Relaxed structures: Pnma BaCu2S2(001) on Fd-3m Si(100)

2 cells of BaCu2S2(001) on 5 of Si(100), with [010] along [011]; the film is strained by +4.5% and −4.1% in the plane and +0.2% along its normal. The learned potential PET-MAD placed the film on the substrate, for up to three pairs of terminations. DFT then relaxed up to 6 Å on each side of the interface, with the rest of the substrate held and the rest of the film rigid, and the same atoms of each slab alone.

The interface (20 Ba, 40 Cu, 10 H, 40 S and 85 Si atoms), relaxed in r2SCAN+rVV10:
195
Lattice="3.8403 0 0 0 19.2015 0 0 0 64" pbc="T T F"
H 1.923 1.659 7.569
H 1.923 5.5 7.569
H 1.923 9.34 7.569
H 1.923 13.18 7.569
H 1.923 17.021 7.569
H 1.915 3.691 8.719
H 1.915 7.531 8.719
H 1.915 11.371 8.719
H 1.915 15.211 8.719
H 1.915 19.052 8.719
Si 1.92 2.223 8.943
Si 1.92 6.063 8.943
Si 1.92 9.904 8.943
Si 1.92 13.744 8.943
Si 1.92 17.584 8.943
Si 3.839 1.895 10.234
Si 3.839 5.736 10.234
Si 3.839 9.576 10.234
Si 3.839 13.416 10.234
Si 3.839 17.257 10.234
Si 0 3.818 11.59
Si 0 7.658 11.59
Si 0 11.498 11.59
Si 0 15.339 11.59
Si 0 19.179 11.59
Si 1.92 0.002 12.946
Si 1.92 3.842 12.946
Si 1.92 7.683 12.946
Si 1.92 11.523 12.946
Si 1.92 15.363 12.946
Si 1.92 1.92 14.301
Si 1.92 5.76 14.301
Si 1.92 9.601 14.301
Si 1.92 13.441 14.301
Si 1.92 17.281 14.301
Si 0 1.92 15.659
Si 0 5.76 15.659
Si 0 9.601 15.659
Si 0 13.441 15.659
Si 0 17.281 15.659
Si 0 0 17.016
Si 0 3.84 17.016
Si 0 7.681 17.016
Si 0 11.521 17.016
Si 0 15.361 17.016
Si 1.92 0 18.374
Si 1.92 3.84 18.374
Si 1.92 7.681 18.374
Si 1.92 11.521 18.374
Si 1.92 15.361 18.374
Si 1.92 1.92 19.732
Si 1.92 5.76 19.732
Si 1.92 9.601 19.732
Si 1.92 13.441 19.732
Si 1.92 17.281 19.732
Si 0 1.92 21.09
Si 0 5.76 21.09
Si 0 9.601 21.09
Si 0 13.441 21.09
Si 0 17.281 21.09
Si 0 0 22.447
Si 0 3.84 22.447
Si 0 7.681 22.447
Si 0 11.521 22.447
Si 0 15.361 22.447
Si 1.92 0 23.805
Si 1.92 3.84 23.805
Si 1.92 7.681 23.805
Si 1.92 11.521 23.805
Si 1.92 15.361 23.805
Si 1.92 1.92 25.163
Si 1.92 5.76 25.163
Si 1.92 9.601 25.163
Si 1.92 13.441 25.163
Si 1.92 17.281 25.163
Si 3.829 1.893 26.493
Si 3.828 5.763 26.531
Si 0.027 13.477 26.532
Si 3.835 17.256 26.512
Si 3.838 9.581 26.569
Si 3.804 3.795 27.829
Si 3.767 19.178 27.839
Si 0.097 11.556 27.875
Si 0.048 15.391 27.935
Si 3.752 7.643 27.972
Si 1.879 3.807 29.176
Si 1.826 19.11 29.195
Si 2.033 11.654 29.25
Si 1.977 15.431 29.323
Si 1.801 7.559 29.406
Si 1.866 1.852 30.45
Si 2.806 9.736 30.365
Si 2.535 17.328 30.632
Si 1.832 5.556 30.684
Si 1.88 13.539 30.677
Cu 0.898 8.747 31.238
Cu 0.536 18.577 31.27
S 3.77 1.688 31.631
Cu 3.744 4.976 31.803
Cu 3.789 13.053 31.91
S 3.622 10.715 32.23
S 1.764 17.444 32.878
Cu 1.836 14.205 32.979
Cu 1.817 5.402 33.126
S 1.698 7.757 33.144
Cu 3.609 8.742 33.747
Cu 3.668 18.177 33.791
Ba 1.801 2.023 34.261
S 3.716 4.6 34.312
S 3.727 14.14 34.315
Ba 1.712 11.419 34.462
Ba 1.773 16.276 35.796
Ba 1.758 6.809 35.921
S 3.701 19.002 35.931
S 3.671 9.408 36.05
Cu 3.689 3.905 36.577
Cu 3.686 13.472 36.554
Cu 1.768 0.422 37.251
S 1.768 2.846 37.322
Cu 1.768 10.022 37.251
S 1.768 12.447 37.322
S 3.687 5.954 38.09
S 3.687 15.555 38.09
Cu 3.69 8.378 38.163
Cu 3.69 17.979 38.163
Cu 1.768 4.971 38.864
Cu 1.768 14.572 38.864
S 1.769 9.065 39.451
S 1.769 18.666 39.451
Ba 3.689 2.1 39.579
Ba 3.689 11.7 39.579
Ba 3.687 6.894 41.007
Ba 3.687 16.494 41.007
S 1.767 4.267 41.132
S 1.767 13.868 41.132
Cu 1.767 0.169 41.72
Cu 1.767 9.769 41.72
Cu 3.688 3.578 42.422
Cu 3.688 13.179 42.422
S 3.687 1.155 42.495
S 3.687 10.755 42.495
Cu 1.765 5.22 43.338
S 1.768 7.648 43.262
Cu 1.765 14.821 43.338
S 1.768 17.248 43.262
Cu 3.688 8.632 44.033
Cu 3.688 18.232 44.033
S 3.686 4.535 44.624
S 3.686 14.136 44.624
Ba 1.767 1.898 44.754
Ba 1.767 11.499 44.754
Ba 1.769 6.705 46.178
Ba 1.769 16.306 46.178
S 3.687 9.334 46.31
S 3.687 18.934 46.31
Cu 3.689 3.834 46.899
Cu 3.689 13.435 46.899
Cu 1.768 0.422 47.597
Cu 1.768 10.022 47.597
S 1.768 2.846 47.668
S 1.768 12.447 47.668
S 3.687 5.954 48.436
S 3.687 15.555 48.436
Cu 3.69 8.378 48.51
Cu 3.69 17.979 48.51
Cu 1.768 4.971 49.21
Cu 1.768 14.572 49.21
S 1.769 9.065 49.797
S 1.769 18.666 49.797
Ba 3.689 2.1 49.925
Ba 3.689 11.7 49.925
Ba 3.687 6.846 51.311
Ba 3.687 16.447 51.311
S 1.768 4.246 51.458
S 1.768 13.847 51.458
Cu 1.767 0.186 52.057
Cu 1.767 9.787 52.057
Cu 3.686 3.656 52.772
Cu 3.686 13.257 52.772
S 3.688 1.218 52.858
S 3.688 10.818 52.858
S 1.77 7.638 53.489
S 1.77 17.239 53.489
Cu 1.763 5.197 53.696
Cu 1.763 14.798 53.696
Cu 3.689 8.775 54.204
Cu 3.689 18.376 54.204
S 3.688 4.576 54.996
S 3.688 14.177 54.996
Ba 1.765 1.892 55.193
Ba 1.765 11.493 55.193
Ba 1.771 7.013 56.317
Ba 1.771 16.614 56.317
S 3.687 9.335 56.429
S 3.687 18.936 56.429

The strained slab of Pnma BaCu2S2(001) alone (20 Ba, 40 Cu and 40 S atoms), relaxed in r2SCAN+rVV10:
100
Lattice="3.8403 0 0 0 19.2015 0 0 0 38.4" pbc="T T F"
Cu 1.751 0.002 6.916
S 3.672 1.198 6.934
Cu 1.754 9.605 6.912
S 3.674 10.8 6.931
Cu 3.673 3.284 7.575
Cu 3.674 12.885 7.574
S 1.754 7.33 7.726
S 1.751 16.931 7.73
Cu 3.675 8.295 7.8
Cu 3.671 17.897 7.811
Cu 1.754 5.093 8.265
Cu 1.754 14.694 8.266
S 3.675 4.507 9.395
S 3.674 14.106 9.395
Ba 1.753 1.707 9.554
Ba 1.754 11.306 9.553
Ba 1.753 6.857 10.88
Ba 1.753 16.457 10.881
S 3.673 9.348 11.153
S 3.673 18.949 11.153
Cu 3.674 3.888 11.7
Cu 3.674 13.487 11.699
Cu 1.753 0.406 12.356
S 1.754 2.831 12.427
Cu 1.753 10.007 12.356
S 1.754 12.432 12.427
S 3.673 5.939 13.195
S 3.673 15.539 13.195
Cu 3.676 8.362 13.269
Cu 3.676 17.963 13.269
Cu 1.753 4.956 13.969
Cu 1.753 14.557 13.969
S 1.754 9.049 14.556
S 1.754 18.65 14.556
Ba 3.674 2.084 14.684
Ba 3.674 11.685 14.684
Ba 3.672 6.878 16.112
Ba 3.672 16.479 16.112
S 1.753 4.252 16.238
S 1.753 13.853 16.238
Cu 1.752 0.153 16.825
Cu 1.752 9.754 16.825
Cu 3.674 3.562 17.527
Cu 3.674 13.163 17.527
S 3.673 1.139 17.6
S 3.673 10.74 17.6
Cu 1.751 5.205 18.444
S 1.754 7.632 18.367
Cu 1.751 14.805 18.444
S 1.754 17.233 18.367
Cu 3.673 8.616 19.138
Cu 3.673 18.217 19.138
S 3.671 4.52 19.729
S 3.671 14.121 19.729
Ba 1.753 1.883 19.859
Ba 1.753 11.484 19.859
Ba 1.754 6.689 21.284
Ba 1.754 16.29 21.284
S 3.673 9.318 21.415
S 3.673 18.919 21.415
Cu 3.675 3.819 22.004
Cu 3.675 13.42 22.004
Cu 1.753 0.406 22.702
Cu 1.753 10.007 22.702
S 1.754 2.831 22.774
S 1.754 12.432 22.774
S 3.673 5.939 23.541
S 3.673 15.539 23.541
Cu 3.676 8.362 23.615
Cu 3.676 17.963 23.615
Cu 1.753 4.956 24.315
Cu 1.753 14.557 24.315
S 1.754 9.049 24.903
S 1.754 18.65 24.903
Ba 3.674 2.084 25.03
Ba 3.674 11.685 25.03
Ba 3.673 6.83 26.417
Ba 3.673 16.431 26.417
S 1.754 4.231 26.563
S 1.754 13.831 26.563
Cu 1.753 0.171 27.162
Cu 1.753 9.772 27.162
Cu 3.671 3.641 27.878
Cu 3.671 13.241 27.878
S 3.673 1.202 27.963
S 3.673 10.803 27.963
S 1.755 7.623 28.594
S 1.755 17.223 28.594
Cu 1.749 5.181 28.802
Cu 1.749 14.782 28.802
Cu 3.675 8.76 29.31
Cu 3.675 18.36 29.31
S 3.674 4.561 30.101
S 3.674 14.162 30.101
Ba 1.751 1.877 30.298
Ba 1.751 11.477 30.298
Ba 1.756 6.998 31.423
Ba 1.756 16.598 31.423
S 3.672 9.32 31.534
S 3.672 18.921 31.534

The interface (20 Ba, 40 Cu, 10 H, 40 S and 85 Si atoms), relaxed in r2SCAN+rVV10:
195
Lattice="3.8403 0 0 0 19.2015 0 0 0 64" pbc="T T F"
H 1.923 1.659 7.339
H 1.923 5.5 7.339
H 1.923 9.34 7.339
H 1.923 13.18 7.339
H 1.923 17.021 7.339
H 1.915 3.691 8.489
H 1.915 7.531 8.489
H 1.915 11.371 8.489
H 1.915 15.211 8.489
H 1.915 19.052 8.489
Si 1.92 2.223 8.713
Si 1.92 6.063 8.713
Si 1.92 9.904 8.713
Si 1.92 13.744 8.713
Si 1.92 17.584 8.713
Si 3.839 1.895 10.004
Si 3.839 5.736 10.004
Si 3.839 9.576 10.004
Si 3.839 13.416 10.004
Si 3.839 17.257 10.004
Si 0 3.818 11.36
Si 0 7.658 11.36
Si 0 11.498 11.36
Si 0 15.339 11.36
Si 0 19.179 11.36
Si 1.92 0.002 12.716
Si 1.92 3.842 12.716
Si 1.92 7.683 12.716
Si 1.92 11.523 12.716
Si 1.92 15.363 12.716
Si 1.92 1.92 14.071
Si 1.92 5.76 14.071
Si 1.92 9.601 14.071
Si 1.92 13.441 14.071
Si 1.92 17.281 14.071
Si 0 1.92 15.429
Si 0 5.76 15.429
Si 0 9.601 15.429
Si 0 13.441 15.429
Si 0 17.281 15.429
Si 0 0 16.787
Si 0 3.84 16.787
Si 0 7.681 16.787
Si 0 11.521 16.787
Si 0 15.361 16.787
Si 1.92 0 18.144
Si 1.92 3.84 18.144
Si 1.92 7.681 18.144
Si 1.92 11.521 18.144
Si 1.92 15.361 18.144
Si 1.92 1.92 19.502
Si 1.92 5.76 19.502
Si 1.92 9.601 19.502
Si 1.92 13.441 19.502
Si 1.92 17.281 19.502
Si 0 1.92 20.86
Si 0 5.76 20.86
Si 0 9.601 20.86
Si 0 13.441 20.86
Si 0 17.281 20.86
Si 0 0 22.218
Si 0 3.84 22.218
Si 0 7.681 22.218
Si 0 11.521 22.218
Si 0 15.361 22.218
Si 1.92 0 23.575
Si 1.92 3.84 23.575
Si 1.92 7.681 23.575
Si 1.92 11.521 23.575
Si 1.92 15.361 23.575
Si 1.92 1.92 24.933
Si 1.92 5.76 24.933
Si 1.92 9.601 24.933
Si 1.92 13.441 24.933
Si 1.92 17.281 24.933
Si 0 1.932 26.335
Si 0 5.733 26.323
Si 0 9.59 26.26
Si 0 13.429 26.273
Si 0 17.291 26.291
Si 3.839 7.693 27.626
Si 0 11.491 27.603
Si 3.84 15.351 27.609
Si 3.839 19.193 27.689
Si 3.84 3.848 27.772
Si 1.919 7.798 28.991
Si 1.92 11.479 28.953
Si 1.92 15.201 28.968
Si 1.919 0.017 29.085
Si 1.919 3.772 29.223
Si 1.919 17.162 30.206
Si 1.916 5.915 30.329
Si 1.92 13.318 30.336
Si 1.92 9.649 30.398
Si 1.916 1.821 30.555
S 1.925 16.922 32.374
Ba 3.835 3.89 32.517
S 1.917 6.56 32.457
Cu 1.915 9.777 32.611
Cu 1.911 1.129 32.708
Ba 3.84 14.354 32.749
Cu 3.838 7.904 32.801
Cu 0.008 17.991 32.802
S 3.836 9.991 33.825
S 3.832 0.737 33.861
S 1.918 13.081 34.734
S 1.915 3.513 34.79
Cu 1.915 5.848 34.89
Cu 1.916 15.415 35.184
Cu 3.837 11.978 35.338
Cu 3.835 2.444 35.545
S 3.836 16.222 36.046
S 3.835 6.531 36.066
Ba 1.915 9.092 36.106
Ba 1.914 18.782 36.068
Ba 1.915 4.295 37.625
Ba 1.915 13.896 37.625
S 3.836 1.669 37.751
S 3.836 11.27 37.751
Cu 3.835 7.171 38.338
Cu 3.835 16.772 38.338
Cu 1.917 0.98 39.04
Cu 1.917 10.581 39.04
S 1.916 8.157 39.113
S 1.916 17.758 39.113
S 3.837 5.05 39.88
S 3.837 14.65 39.88
Cu 3.834 2.622 39.956
Cu 3.834 12.223 39.956
Cu 1.916 6.033 40.651
Cu 1.916 15.634 40.651
S 1.914 1.937 41.242
S 1.914 11.538 41.242
Ba 3.836 8.901 41.372
Ba 3.836 18.502 41.372
Ba 3.837 4.107 42.797
Ba 3.837 13.707 42.797
S 1.916 6.735 42.928
S 1.916 16.336 42.928
Cu 1.917 1.236 43.517
Cu 1.917 10.837 43.517
Cu 3.836 7.424 44.215
Cu 3.836 17.025 44.215
S 3.837 0.248 44.286
S 3.837 9.849 44.286
S 1.916 3.356 45.054
Cu 1.918 5.78 45.128
S 1.916 12.957 45.054
Cu 1.918 15.38 45.128
Cu 3.837 2.373 45.828
Cu 3.837 11.974 45.828
S 3.837 6.467 46.416
S 3.837 16.067 46.416
Ba 1.917 9.102 46.543
Ba 1.917 18.703 46.543
Ba 1.915 4.295 47.971
Ba 1.915 13.896 47.971
S 3.836 1.669 48.097
S 3.836 11.27 48.097
Cu 3.835 7.171 48.684
Cu 3.835 16.772 48.684
Cu 1.917 0.98 49.386
Cu 1.917 10.581 49.386
S 1.916 8.157 49.459
S 1.916 17.758 49.459
S 3.837 5.05 50.226
S 3.837 14.65 50.226
Cu 3.834 2.622 50.303
Cu 3.834 12.223 50.303
Cu 1.916 6.033 50.998
Cu 1.916 15.634 50.998
S 1.914 1.937 51.588
S 1.914 11.538 51.588
Ba 3.836 8.901 51.718
Ba 3.836 18.502 51.718
Ba 3.836 4.183 53.181
S 1.917 6.755 53.189
Ba 3.836 13.784 53.181
S 1.917 16.356 53.189
Cu 1.916 1.231 53.815
Cu 1.916 10.832 53.815
Cu 3.838 7.144 54.465
Cu 3.838 16.745 54.465
S 3.837 0.133 54.598
S 3.837 9.733 54.598
Cu 3.83 2.151 55.593
S 1.911 3.246 55.646
Cu 3.83 11.752 55.593
S 1.911 12.847 55.646
Cu 1.914 5.394 56.23
Cu 1.914 14.995 56.23
S 3.835 6.482 56.665
Ba 1.916 8.763 56.692
S 3.835 16.083 56.665
Ba 1.916 18.364 56.692

The strained slab of Pnma BaCu2S2(001) alone (20 Ba, 40 Cu and 40 S atoms), relaxed in r2SCAN+rVV10:
100
Lattice="3.8403 0 0 0 19.2015 0 0 0 38.4" pbc="T T F"
Ba 3.831 4.482 7.174
S 1.911 6.773 7.214
Ba 3.831 14.082 7.174
S 1.911 16.374 7.214
Cu 3.831 7.835 7.646
Cu 3.831 17.435 7.646
S 3.835 0.401 8.2
S 3.835 10.002 8.2
Cu 1.915 1.473 8.313
Cu 1.915 11.074 8.313
S 1.91 3.504 9.263
S 1.91 13.105 9.263
Cu 1.911 6.054 9.399
Cu 1.911 15.655 9.399
Cu 3.831 2.329 10.024
Cu 3.831 11.93 10.024
S 3.832 6.447 10.679
Ba 1.912 9.003 10.673
S 3.832 16.048 10.679
Ba 1.912 18.604 10.673
Ba 1.911 4.29 12.155
Ba 1.911 13.891 12.155
S 3.832 1.664 12.281
S 3.832 11.265 12.281
Cu 3.831 7.166 12.868
Cu 3.831 16.767 12.868
Cu 1.913 0.975 13.57
S 1.912 8.152 13.643
Cu 1.913 10.575 13.57
S 1.912 17.753 13.643
S 3.833 5.044 14.41
S 3.833 14.645 14.41
Cu 3.83 2.617 14.487
Cu 3.83 12.217 14.487
Cu 1.912 6.028 15.182
Cu 1.912 15.629 15.182
S 1.91 1.932 15.772
S 1.91 11.533 15.772
Ba 3.832 8.896 15.902
Ba 3.832 18.496 15.902
Ba 3.834 4.101 17.327
Ba 3.834 13.702 17.327
S 1.912 6.73 17.458
S 1.912 16.331 17.458
Cu 1.914 1.231 18.047
Cu 1.914 10.832 18.047
Cu 3.832 7.419 18.745
Cu 3.832 17.02 18.745
S 3.833 0.243 18.817
S 3.833 9.844 18.817
S 1.912 3.351 19.585
S 1.912 12.951 19.585
Cu 1.915 5.774 19.658
Cu 1.915 15.375 19.658
Cu 3.833 2.368 20.358
Cu 3.833 11.969 20.358
S 3.834 6.461 20.946
S 3.834 16.062 20.946
Ba 1.913 9.097 21.074
Ba 1.913 18.698 21.074
Ba 1.911 4.29 22.502
Ba 1.911 13.891 22.502
S 3.832 1.664 22.627
S 3.832 11.265 22.627
Cu 3.831 7.166 23.215
Cu 3.831 16.767 23.215
Cu 1.913 0.975 23.917
Cu 1.913 10.575 23.917
S 1.912 8.152 23.989
S 1.912 17.753 23.989
Cu 3.83 2.617 24.833
S 3.833 5.044 24.756
Cu 3.83 12.217 24.833
S 3.833 14.645 24.756
Cu 1.912 6.028 25.528
Cu 1.912 15.629 25.528
S 1.91 1.932 26.119
S 1.91 11.533 26.119
Ba 3.832 8.896 26.249
Ba 3.832 18.496 26.249
Ba 3.832 4.178 27.712
S 1.913 6.75 27.719
Ba 3.832 13.778 27.712
S 1.913 16.35 27.719
Cu 1.912 1.226 28.345
Cu 1.912 10.827 28.345
Cu 3.834 7.139 28.996
Cu 3.834 16.74 28.996
S 3.833 0.128 29.128
S 3.833 9.728 29.128
Cu 3.826 2.146 30.123
Cu 3.826 11.747 30.123
S 1.908 3.241 30.176
S 1.908 12.842 30.176
Cu 1.911 5.389 30.76
Cu 1.911 14.99 30.76
S 3.831 6.477 31.195
Ba 1.912 8.758 31.222
S 3.831 16.077 31.195
Ba 1.912 18.358 31.222

The interface (20 Ba, 40 Cu, 10 H, 40 S and 85 Si atoms), relaxed in r2SCAN+rVV10:
195
Lattice="3.8403 0 0 0 19.2015 0 0 0 64" pbc="T T F"
H 1.923 1.659 7.074
H 1.923 5.5 7.074
H 1.923 9.34 7.074
H 1.923 13.18 7.074
H 1.923 17.021 7.074
H 1.915 3.691 8.224
H 1.915 7.531 8.224
H 1.915 11.371 8.224
H 1.915 15.211 8.224
H 1.915 19.052 8.224
Si 1.92 2.223 8.447
Si 1.92 6.063 8.447
Si 1.92 9.904 8.447
Si 1.92 13.744 8.447
Si 1.92 17.584 8.447
Si 3.839 1.895 9.739
Si 3.839 5.736 9.739
Si 3.839 9.576 9.739
Si 3.839 13.416 9.739
Si 3.839 17.257 9.739
Si 0 3.818 11.095
Si 0 7.658 11.095
Si 0 11.498 11.095
Si 0 15.339 11.095
Si 0 19.179 11.095
Si 1.92 0.002 12.451
Si 1.92 3.842 12.451
Si 1.92 7.683 12.451
Si 1.92 11.523 12.451
Si 1.92 15.363 12.451
Si 1.92 1.92 13.806
Si 1.92 5.76 13.806
Si 1.92 9.601 13.806
Si 1.92 13.441 13.806
Si 1.92 17.281 13.806
Si 0 1.92 15.164
Si 0 5.76 15.164
Si 0 9.601 15.164
Si 0 13.441 15.164
Si 0 17.281 15.164
Si 0 0 16.521
Si 0 3.84 16.521
Si 0 7.681 16.521
Si 0 11.521 16.521
Si 0 15.361 16.521
Si 1.92 0 17.879
Si 1.92 3.84 17.879
Si 1.92 7.681 17.879
Si 1.92 11.521 17.879
Si 1.92 15.361 17.879
Si 1.92 1.92 19.237
Si 1.92 5.76 19.237
Si 1.92 9.601 19.237
Si 1.92 13.441 19.237
Si 1.92 17.281 19.237
Si 0 1.92 20.595
Si 0 5.76 20.595
Si 0 9.601 20.595
Si 0 13.441 20.595
Si 0 17.281 20.595
Si 0 0 21.952
Si 0 3.84 21.952
Si 0 7.681 21.952
Si 0 11.521 21.952
Si 0 15.361 21.952
Si 1.92 0 23.31
Si 1.92 3.84 23.31
Si 1.92 7.681 23.31
Si 1.92 11.521 23.31
Si 1.92 15.361 23.31
Si 1.92 1.92 24.668
Si 1.92 5.76 24.668
Si 1.92 9.601 24.668
Si 1.92 13.441 24.668
Si 1.92 17.281 24.668
Si 0 1.953 26.023
Si 0 13.437 25.99
Si 0 17.261 26.012
Si 0 5.779 26.074
Si 0 9.594 26.059
Si 0 0.009 27.316
Si 0 3.841 27.44
Si 3.84 11.55 27.369
Si 0 15.33 27.351
Si 0 7.702 27.497
Si 1.92 11.715 28.732
Si 1.92 15.256 28.704
Si 1.92 19.088 28.67
Si 1.92 3.897 28.846
Si 1.92 7.602 28.941
Si 1.92 1.819 29.961
Si 1.921 9.782 29.995
Si 1.922 17.175 29.965
Si 1.92 13.497 30.25
Si 1.92 5.678 30.369
S 1.922 1.51 32.086
S 1.922 10.353 32.099
Ba 0.001 7.881 32.252
Ba 0.002 18.012 32.405
Ba 0 13.072 33.186
Ba 0.002 3.692 33.425
S 1.921 15.702 33.864
S 1.922 6.12 34.026
Cu 1.922 10.122 34.485
Cu 1.921 0.727 34.976
Cu 0.001 16.093 35.09
Cu 0.002 6.715 35.238
S 0.002 9.091 35.157
S 0.001 18.788 35.26
S 1.921 12.236 35.726
S 1.921 2.821 35.839
Cu 1.921 14.582 35.921
Cu 1.922 5.184 36.112
Cu 0 11.177 36.494
Cu 0.001 1.632 36.632
S 0.001 15.23 37.324
S 0.002 5.683 37.39
Ba 1.922 8.338 37.425
Ba 1.921 17.802 37.428
Ba 1.921 3.512 38.827
Ba 1.921 13.113 38.827
S 0.001 0.886 38.952
S 0.001 10.487 38.952
Cu 0.001 6.388 39.54
Cu 0.001 15.989 39.54
Cu 1.922 0.197 40.242
Cu 1.922 9.798 40.242
S 1.922 7.374 40.315
S 1.922 16.975 40.315
S 0.002 4.267 41.081
S 0.002 13.867 41.081
Cu 3.84 1.839 41.158
Cu 3.84 11.44 41.158
Cu 1.922 5.251 41.853
Cu 1.922 14.851 41.853
S 1.92 1.154 42.444
S 1.92 10.755 42.444
Ba 0.001 8.118 42.574
Ba 0.001 17.719 42.574
Ba 0.003 3.324 43.998
Ba 0.003 12.925 43.998
S 1.922 5.953 44.13
S 1.922 15.553 44.13
Cu 1.923 0.454 44.718
Cu 1.923 10.054 44.718
Cu 0.002 6.641 45.417
Cu 0.002 16.242 45.417
S 0.003 9.066 45.488
S 0.003 18.667 45.488
S 1.922 2.573 46.256
Cu 1.924 4.997 46.329
S 1.922 12.174 46.256
Cu 1.924 14.598 46.329
Cu 0.002 1.59 47.03
Cu 0.002 11.191 47.03
S 0.003 5.684 47.617
S 0.003 15.285 47.617
Ba 1.923 8.319 47.745
Ba 1.923 17.92 47.745
Ba 1.921 3.512 49.173
Ba 1.921 13.113 49.173
S 0.001 0.886 49.298
S 0.001 10.487 49.298
Cu 0.001 6.388 49.886
Cu 0.001 15.989 49.886
Cu 1.922 0.197 50.588
Cu 1.922 9.798 50.588
S 1.922 7.374 50.661
S 1.922 16.975 50.661
S 0.002 4.267 51.428
S 0.002 13.867 51.428
Cu 3.84 1.839 51.504
Cu 3.84 11.44 51.504
Cu 1.922 5.251 52.199
Cu 1.922 14.851 52.199
S 1.919 1.165 52.71
S 1.919 10.766 52.71
Ba 0.001 8.278 52.95
Ba 0.001 17.879 52.95
Ba 3.833 3.137 54.273
Ba 3.833 12.738 54.273
S 1.934 5.923 54.474
S 1.934 15.523 54.474
Cu 0.019 6.527 55.536
Cu 0.019 16.127 55.536
Cu 1.909 0.117 56.082
S 3.831 8.736 56.145
Cu 1.909 9.718 56.082
S 3.831 18.336 56.145
Cu 1.9 4.676 56.266
Cu 1.9 14.277 56.266
Cu 3.825 1.423 56.898
S 1.906 2.612 56.943
Cu 3.825 11.024 56.898
S 1.906 12.213 56.943

The strained slab of Pnma BaCu2S2(001) alone (20 Ba, 40 Cu and 40 S atoms), relaxed in r2SCAN+rVV10:
100
Lattice="3.8403 0 0 0 19.2015 0 0 0 38.4" pbc="T T F"
S 1.922 1.228 6.889
S 1.922 10.829 6.888
Ba 0.002 8.519 7.003
Ba 0.003 18.119 7.003
Ba 0.002 3.386 8.13
Ba 0.003 12.987 8.129
S 1.923 6.098 8.314
S 1.924 15.699 8.313
Cu 1.923 0.692 9.13
Cu 1.923 10.293 9.129
Cu 0.002 6.629 9.628
Cu 0.004 16.23 9.628
S 0.003 9.137 9.829
S 0.003 18.737 9.829
S 1.922 2.717 10.47
Cu 1.922 5.15 10.528
S 1.923 12.319 10.469
Cu 1.924 14.75 10.527
Cu 0.001 1.589 11.193
Cu 0.003 11.191 11.193
S 0.002 5.717 11.858
S 0.003 15.318 11.858
Ba 1.923 8.321 12.008
Ba 1.923 17.921 12.009
Ba 1.923 3.561 13.397
Ba 1.923 13.162 13.397
S 0.003 0.935 13.523
S 0.003 10.536 13.523
Cu 0.002 6.437 14.111
Cu 0.002 16.038 14.111
Cu 1.924 0.246 14.813
Cu 1.924 9.847 14.813
S 1.923 7.423 14.885
S 1.923 17.024 14.885
Cu 0.001 1.888 15.729
S 0.004 4.316 15.652
Cu 0.001 11.489 15.729
S 0.004 13.916 15.652
Cu 1.923 5.3 16.424
Cu 1.923 14.9 16.424
S 1.921 1.203 17.015
S 1.921 10.804 17.015
Ba 0.003 8.167 17.145
Ba 0.003 17.767 17.145
Ba 0.004 3.373 18.569
Ba 0.004 12.973 18.569
S 1.923 6.002 18.7
S 1.923 15.602 18.7
Cu 1.925 0.502 19.289
Cu 1.925 10.103 19.289
Cu 0.003 6.69 19.988
Cu 0.003 16.291 19.988
S 0.004 9.115 20.059
S 0.004 18.716 20.059
S 1.923 2.622 20.827
S 1.923 12.223 20.827
Cu 1.926 5.046 20.9
Cu 1.926 14.646 20.9
Cu 0.004 1.639 21.6
Cu 0.004 11.24 21.6
S 0.004 5.733 22.188
S 0.004 15.334 22.188
Ba 1.925 8.368 22.316
Ba 1.925 17.969 22.316
Ba 1.923 3.561 23.744
Ba 1.923 13.162 23.744
S 0.003 0.935 23.869
S 0.003 10.536 23.869
Cu 0.002 6.437 24.457
Cu 0.002 16.038 24.457
Cu 1.924 0.246 25.159
S 1.923 7.423 25.232
Cu 1.924 9.847 25.159
S 1.923 17.024 25.232
S 0.004 4.316 25.999
S 0.004 13.916 25.999
Cu 0.001 1.888 26.075
Cu 0.001 11.489 26.075
Cu 1.923 5.3 26.77
Cu 1.923 14.9 26.77
S 1.921 1.214 27.281
S 1.921 10.815 27.281
Ba 0.002 8.327 27.521
Ba 0.002 17.928 27.521
Ba 3.834 3.186 28.844
Ba 3.834 12.787 28.844
S 1.936 5.971 29.045
S 1.936 15.572 29.045
Cu 0.021 6.576 30.106
Cu 0.021 16.176 30.106
Cu 1.91 0.166 30.652
S 3.832 8.784 30.716
Cu 1.91 9.767 30.652
S 3.832 18.385 30.716
Cu 1.902 4.725 30.837
Cu 1.902 14.326 30.837
Cu 3.827 1.472 31.469
S 1.907 2.661 31.514
Cu 3.827 11.073 31.469
S 1.907 12.261 31.514
